Relaxed surfaces of TaAlSr2O6 (Fm-3m)

Miller indices refer to the conventional cell with roughly a = 7.8 Å. A slab's termination, or an adsorbate's site, needn't be the most stable one. Unless it was free, the lattice is the bulk crystal's, which may come from another functional.

A (100) slab (3 Al, 18 O, 6 Sr and 3 Ta atoms), relaxed in r2SCAN with the first 10 atoms held:
30
Lattice="5.5063 0 0 0 5.5063 0 0 0 25.1673" pbc="T T F"
Sr 2.753 0 11.627
Sr 0 2.753 11.627
O 2.753 2.753 11.594
O 0 0 11.661
Al 0 0 13.574
O 1.353 1.353 13.574
O 4.153 1.353 13.574
Ta 2.753 2.753 13.574
O 1.353 4.153 13.574
O 4.153 4.153 13.574
O 0 0 7.686
O 2.753 2.753 7.717
Sr 2.753 0 7.856
Sr 0 2.753 7.856
Al 2.753 2.753 9.597
Ta 0 0 9.668
O 1.398 1.398 9.673
O 4.108 1.398 9.673
O 1.398 4.108 9.673
O 4.108 4.108 9.673
O 0 0 15.518
O 2.753 2.753 15.548
Sr 2.753 0 15.624
Sr 0 2.753 15.624
Ta 0 0 17.397
Al 2.753 2.753 17.362
O 1.395 1.395 17.481
O 4.112 1.395 17.481
O 1.395 4.112 17.481
O 4.112 4.112 17.481

A (311) slab (10 Al, 60 O, 20 Sr and 10 Ta atoms), relaxed in r2SCAN:
100
Lattice="9.5371 0 0 3.179 10.5437 0 0 0 27.1394" pbc="T T F"
O 8.643 0.307 6.677
Ta 0.414 0.155 7.896
O 1.774 1.536 8.071
Sr 6.6 0.888 8.273
O 9.04 8.842 8.31
O 4.199 9.009 8.31
O 7.392 3.525 8.392
Sr 8.027 6.079 8.434
O 3.35 6.456 8.453
Al 4.782 7.243 9.015
Al 3.228 1.778 9.12
O 4.666 2.815 9.122
O 6.468 7.99 9.203
Sr 11.161 7.82 9.261
O 3.935 0.221 9.409
O 8.877 0.443 9.394
O 5.664 5.565 9.409
O 10.147 5.424 9.478
Sr 9.495 3.053 9.639
Ta 6.282 3.811 9.929
Ta 7.999 9.037 9.872
Sr 3.112 4.917 10.285
O 2.414 2.288 10.598
O 8.73 7.373 10.646
O 9.566 10.101 10.646
O 7.085 2.071 10.656
O 4.219 7.549 10.728
O 7.866 4.757 10.789
Sr 4.831 10.017 10.864
Al 9.542 5.74 11.193
Al 7.944 0.48 11.265
O 5.351 3.984 11.726
O 11.174 6.7 11.671
O 11.95 9.388 11.698
O 9.533 1.444 11.755
Sr 6.391 6.674 11.785
O 7.067 9.269 11.763
Sr 4.814 1.386 11.852
O 10.3 4.12 11.869
Ta 3.169 7.678 12.392
Ta 1.574 2.445 12.474
Sr 7.886 3.331 12.95
Sr 9.506 8.638 12.865
O 2.43 0.718 12.961
O 7.26 0.683 13.008
O 3.978 6.002 13.043
O 8.855 6.069 12.953
O 4.734 8.715 13.12
O 3.134 3.394 13.175
Al 4.769 4.313 13.57
Al 6.358 9.585 13.57
O 6.404 5.233 13.964
O 7.982 10.455 14.019
O 5.559 2.625 14.097
O 11.814 7.944 14.132
O 10.219 2.558 14.187
Sr 1.651 5.295 14.19
O 7.107 7.908 14.178
Sr 3.21 10.533 14.274
Ta 6.368 0.949 14.748
Ta 7.964 6.182 14.665
O 8.774 4.507 15.27
Sr 4.723 7.241 15.287
Sr 3.146 1.953 15.354
O 4.186 4.643 15.413
O 9.541 7.183 15.384
O 10.303 9.783 15.441
O 5.649 9.901 15.376
O 7.901 1.927 15.469
Al 9.533 2.887 15.947
Al 11.13 8.147 15.874
Sr 7.885 9.153 16.276
O 5.318 1.078 16.412
O 1.671 3.87 16.351
O 0.807 1.254 16.493
O 7.123 6.339 16.541
O 2.452 6.556 16.483
O 3.151 9.069 16.494
Sr 6.426 3.71 16.854
Ta 3.255 4.816 17.21
Ta 4.717 10.134 17.267
Sr 9.579 5.573 17.5
O 3.873 3.062 17.73
O 8.927 3.203 17.661
O 10.197 8.184 17.745
O 5.602 8.406 17.73
O 3.069 0.637 17.937
Sr 7.913 0.806 17.878
O 4.871 5.812 18.017
Al 6.309 6.849 18.02
Al 4.755 1.384 18.124
O 6.187 2.171 18.686
Sr 1.51 2.548 18.705
O 2.145 5.102 18.748
O 8.517 10.162 18.829
O 3.676 10.329 18.829
Sr 2.937 7.739 18.867
O 7.764 7.091 19.069
Ta 9.123 8.471 19.243
O 10.432 8.32 20.463

A (110) slab (4 Al, 24 O, 8 Sr and 4 Ta atoms), relaxed in r2SCAN:
40
Lattice="5.5063 0 0 0 7.787 0 0 0 26.46" pbc="T T F"
O 1.697 0 8.026
O 4.056 3.894 8.072
Sr 2.894 2.029 8.921
Sr 2.894 5.759 8.921
Ta 0.296 0 9.233
O 0.078 1.958 9.154
Al 5.36 3.894 9.24
O 0.078 5.829 9.154
O 3.976 0 10.23
O 1.555 3.894 10.19
O 4.352 3.894 10.748
O 1.274 0 10.798
Al 2.853 0 11.821
O 2.769 1.914 11.849
Ta 2.714 3.894 11.833
O 2.769 5.873 11.849
Sr 5.497 1.95 11.898
Sr 5.497 5.837 11.898
O 4.31 0 13.02
O 1.172 3.894 13.059
O 1.581 0 13.401
O 3.949 3.894 13.44
Ta 0.039 0 14.627
Sr 2.762 1.943 14.562
O 5.491 1.979 14.611
Al 5.407 3.894 14.639
Sr 2.762 5.844 14.562
O 5.491 5.808 14.611
O 3.908 0 15.712
O 1.479 3.894 15.661
O 4.284 3.894 16.23
O 1.198 0 16.27
Al 2.899 0 17.22
Ta 2.457 3.894 17.227
O 2.676 1.935 17.306
O 2.676 5.852 17.306
Sr 5.365 1.865 17.539
Sr 5.365 5.922 17.539
O 4.204 0 18.388
O 1.057 3.894 18.434

A (210) slab (6 Al, 36 O, 12 Sr and 6 Ta atoms), relaxed in r2SCAN:
60
Lattice="7.787 0 0 -3.8935 8.7062 0 0 0 25.8774" pbc="T T F"
O -0.165 5.337 7.758
Sr 2.05 1.068 7.946
O -2.155 7.187 8.295
O 2.082 6.855 8.542
O 0.173 2.474 8.56
O 3.672 2.77 8.684
Ta 0.089 6.887 8.69
Al 3.918 7.08 8.907
Sr 5.784 4.05 8.965
O 3.84 0.066 9.255
Sr 1.918 4.268 9.423
O 3.852 8.594 9.736
O 4.046 5.792 10.094
Al 3.884 1.783 10.249
Ta -0.075 1.795 10.312
O 5.768 1.826 10.331
O 1.956 1.648 10.447
O -0.055 6.247 10.414
O 0.002 3.609 11.069
Sr -1.928 7.908 11.279
Sr 1.933 7.925 11.312
O 3.851 3.363 11.362
O 1.927 5.309 11.938
O 3.954 0.726 11.995
Ta 3.921 5.174 12.034
O -1.904 5.222 12.129
Al 0.003 5.193 12.091
O -0.105 1.002 12.206
O 3.892 7.055 12.782
Sr 1.935 2.582 12.928
Sr 5.852 2.642 12.95
O 0.002 6.875 13.095
O 1.904 0.001 13.749
O 0.105 4.221 13.672
Al -0.003 0.031 13.786
Ta 3.866 0.05 13.844
O 3.833 4.498 13.883
O 1.966 8.621 13.939
O 3.936 1.86 14.515
Sr -1.966 6.022 14.599
Sr 1.96 6.005 14.565
O -0.002 1.615 14.809
O 5.831 3.576 15.431
O 2.019 3.397 15.546
O 3.948 7.683 15.464
Ta 0.075 3.429 15.565
Al 3.903 3.44 15.629
O -0.152 8.138 15.784
O 0.042 5.336 16.142
Sr 5.869 0.956 16.454
O 3.947 5.157 16.622
Sr 2.003 1.174 16.912
Al -0.024 6.85 16.97
O 4.115 2.454 17.194
Ta 3.805 7.043 17.188
O -0.173 2.749 17.318
O 1.811 7.075 17.335
O -1.739 6.742 17.582
Sr 5.737 4.156 17.931
O -3.729 8.593 18.12
